Relaxed surfaces of SrTh2N6C2 (R-3m)

Miller indices refer to the conventional cell with roughly a = 4.0 Å, c = 40.0 Å. A slab's termination, or an adsorbate's site, needn't be the most stable one. Unless it was free, the lattice is the bulk crystal's, which may come from another functional.

A (01-15) slab (8 C, 24 N, 4 Sr and 8 Th atoms), relaxed in r2SCAN:
44
Lattice="3.9717 0 0 1.9859 14.6052 0 0 0 26.862" pbc="T T F"
N 1.986 9.627 7.999
N 3.972 13.311 8.411
N 1.986 4.321 8.469
C 1.986 5.517 8.724
Th 3.972 8.583 8.659
Sr 3.972 2.771 8.762
C 3.972 14.489 8.753
N 1.986 6.723 9.002
Th 1.986 11.608 8.965
N 1.986 1.065 9.12
N 3.972 10.662 9.745
N 3.972 8.068 10.97
N 3.972 2.863 11.334
N 1.986 11.962 11.578
C 3.972 4.031 11.72
Th 1.986 7.041 11.728
Sr 1.986 1.238 11.802
Th 3.972 10.158 12.038
C 1.986 13.117 12
N 3.972 5.195 12.107
N 1.986 14.267 12.42
N 1.986 9.144 12.8
N 1.986 6.566 14.062
N 1.986 1.443 14.442
Th 3.972 5.552 14.824
N 3.972 10.515 14.755
C 1.986 2.593 14.862
Th 1.986 8.669 15.134
C 3.972 11.679 15.142
Sr 1.986 14.472 15.06
N 1.986 3.748 15.284
N 3.972 12.847 15.528
N 3.972 7.641 15.892
N 3.972 5.048 17.117
N 3.972 0.04 17.742
Th 1.986 4.101 17.897
N 1.986 8.987 17.86
C 3.972 1.22 18.109
C 1.986 10.193 18.138
Sr 3.972 12.939 18.1
Th 3.972 7.127 18.203
N 1.986 11.388 18.393
N 3.972 2.398 18.451
N 1.986 6.083 18.863

A (01-15) slab (12 C, 36 N, 6 Sr and 12 Th atoms), relaxed in r2SCAN with the first 22 atoms held:
66
Lattice="3.9717 0 0 1.9859 14.6052 0 0 0 33.1892" pbc="T T F"
N 1.986 6.588 14.137
N 1.986 1.507 14.462
N 3.972 10.592 14.599
C 1.986 2.637 14.944
Th 3.972 5.6 14.962
Sr 1.986 14.482 15.013
Th 1.986 8.759 15.064
C 3.972 11.723 15.082
N 1.986 3.767 15.426
N 3.972 12.852 15.564
N 3.972 7.771 15.888
N 3.972 5.238 17.301
N 3.972 0.157 17.625
N 1.986 9.242 17.763
C 3.972 1.287 18.107
Th 1.986 4.25 18.126
Th 3.972 7.409 18.227
C 1.986 10.373 18.245
Sr 3.972 13.132 18.176
N 3.972 2.417 18.59
N 1.986 11.502 18.727
N 1.986 6.421 19.052
N 1.986 9.502 7.956
N 3.972 13.238 8.359
N 1.986 4.224 8.461
Th 3.972 8.467 8.641
C 1.986 5.414 8.74
C 3.972 14.403 8.745
Sr 3.972 2.68 8.776
Th 1.986 11.513 8.872
N 1.986 6.615 9.037
N 1.986 0.966 9.152
N 3.972 10.576 9.667
N 3.972 7.994 10.964
N 3.972 2.849 11.339
N 1.986 11.946 11.467
Sr 1.986 1.23 11.825
C 3.972 3.999 11.78
Th 1.986 6.983 11.764
C 1.986 13.084 11.934
Th 3.972 10.127 11.957
N 3.972 5.144 12.222
N 1.986 14.217 12.403
N 1.986 9.126 12.742
N 1.986 3.884 20.447
N 3.972 13.398 20.787
N 3.972 7.865 20.968
Th 3.972 2.883 21.232
C 3.972 14.531 21.255
Th 1.986 6.027 21.425
C 3.972 9.011 21.409
Sr 1.986 11.78 21.364
N 1.986 1.063 21.722
N 3.972 10.16 21.85
N 3.972 5.016 22.225
N 3.972 2.434 23.522
N 1.986 12.044 24.038
N 1.986 6.394 24.152
Th 1.986 1.496 24.317
C 1.986 7.595 24.45
Sr 3.972 10.329 24.413
C 1.986 13.212 24.444
Th 3.972 4.542 24.548
N 1.986 8.785 24.728
N 1.986 14.377 24.83
N 1.986 3.507 25.233
